Relaxed surfaces of ZrB2 (P6/mmm)

Miller indices refer to the conventional cell with roughly a = 3.2 Å, c = 3.5 Å. A slab's termination, or an adsorbate's site, needn't be the most stable one. Unless it was free, the lattice is the bulk crystal's, which may come from another functional.

A (0001) slab (8 B and 4 Zr atoms), relaxed in r2SCAN with the first 6 atoms held:
12
Lattice="3.1676 0 0 -1.5838 2.7432 0 0 0 27.4278" pbc="T T F"
Zr 0 0 11.051
B 1.584 0.914 12.826
B 0 1.829 12.826
Zr 0 0 14.602
B 1.584 0.914 16.377
B 0 1.829 16.377
Zr 0 0 7.575
B 1.584 0.914 9.27
B 0 1.829 9.27
Zr 0 0 18.189
B 1.584 0.914 19.832
B 0 1.829 19.832

A (22-41) slab (28 B and 14 Zr atoms), relaxed in r2SCAN with the first 15 atoms held:
42
Lattice="5.4864 0 0 2.7432 7.2761 0 0 0 25.4342" pbc="T T F"
Zr 5.486 2.776 10.978
B 1.829 4.509 11.365
B 3.658 4.509 11.365
Zr 5.486 6.242 11.751
B 0.914 0.699 12.137
B 4.572 0.699 12.137
Zr 2.743 2.431 12.524
B 4.572 4.164 12.91
B 6.401 4.164 12.91
Zr 2.743 5.897 13.297
B 1.829 0.354 13.683
B 3.658 0.354 13.683
Zr 5.486 2.087 14.07
B 1.829 3.82 14.456
B 3.658 3.82 14.456
B 1.965 1.725 7.722
B 3.521 1.725 7.722
Zr 5.486 3.56 7.876
B 3.614 5.192 8.361
B 7.358 5.192 8.361
Zr 5.486 6.879 8.57
B 0.887 1.432 8.983
B 4.599 1.432 8.983
Zr 2.743 3.178 9.444
B 4.58 4.856 9.82
B 6.393 4.856 9.82
Zr 2.743 6.6 10.165
B 1.835 1.036 10.568
B 3.651 1.036 10.568
Zr 5.486 5.54 14.825
B 0.914 0.014 15.268
B 4.572 0.014 15.268
Zr 2.743 1.718 15.695
B 4.585 3.469 16.003
B 6.388 3.469 16.003
Zr 2.743 5.221 16.407
B 4.611 6.84 16.733
B 6.362 6.84 16.733
Zr 5.486 1.419 17.221
B 1.862 3.178 17.482
B 3.624 3.178 17.482
Zr 5.486 4.771 17.877
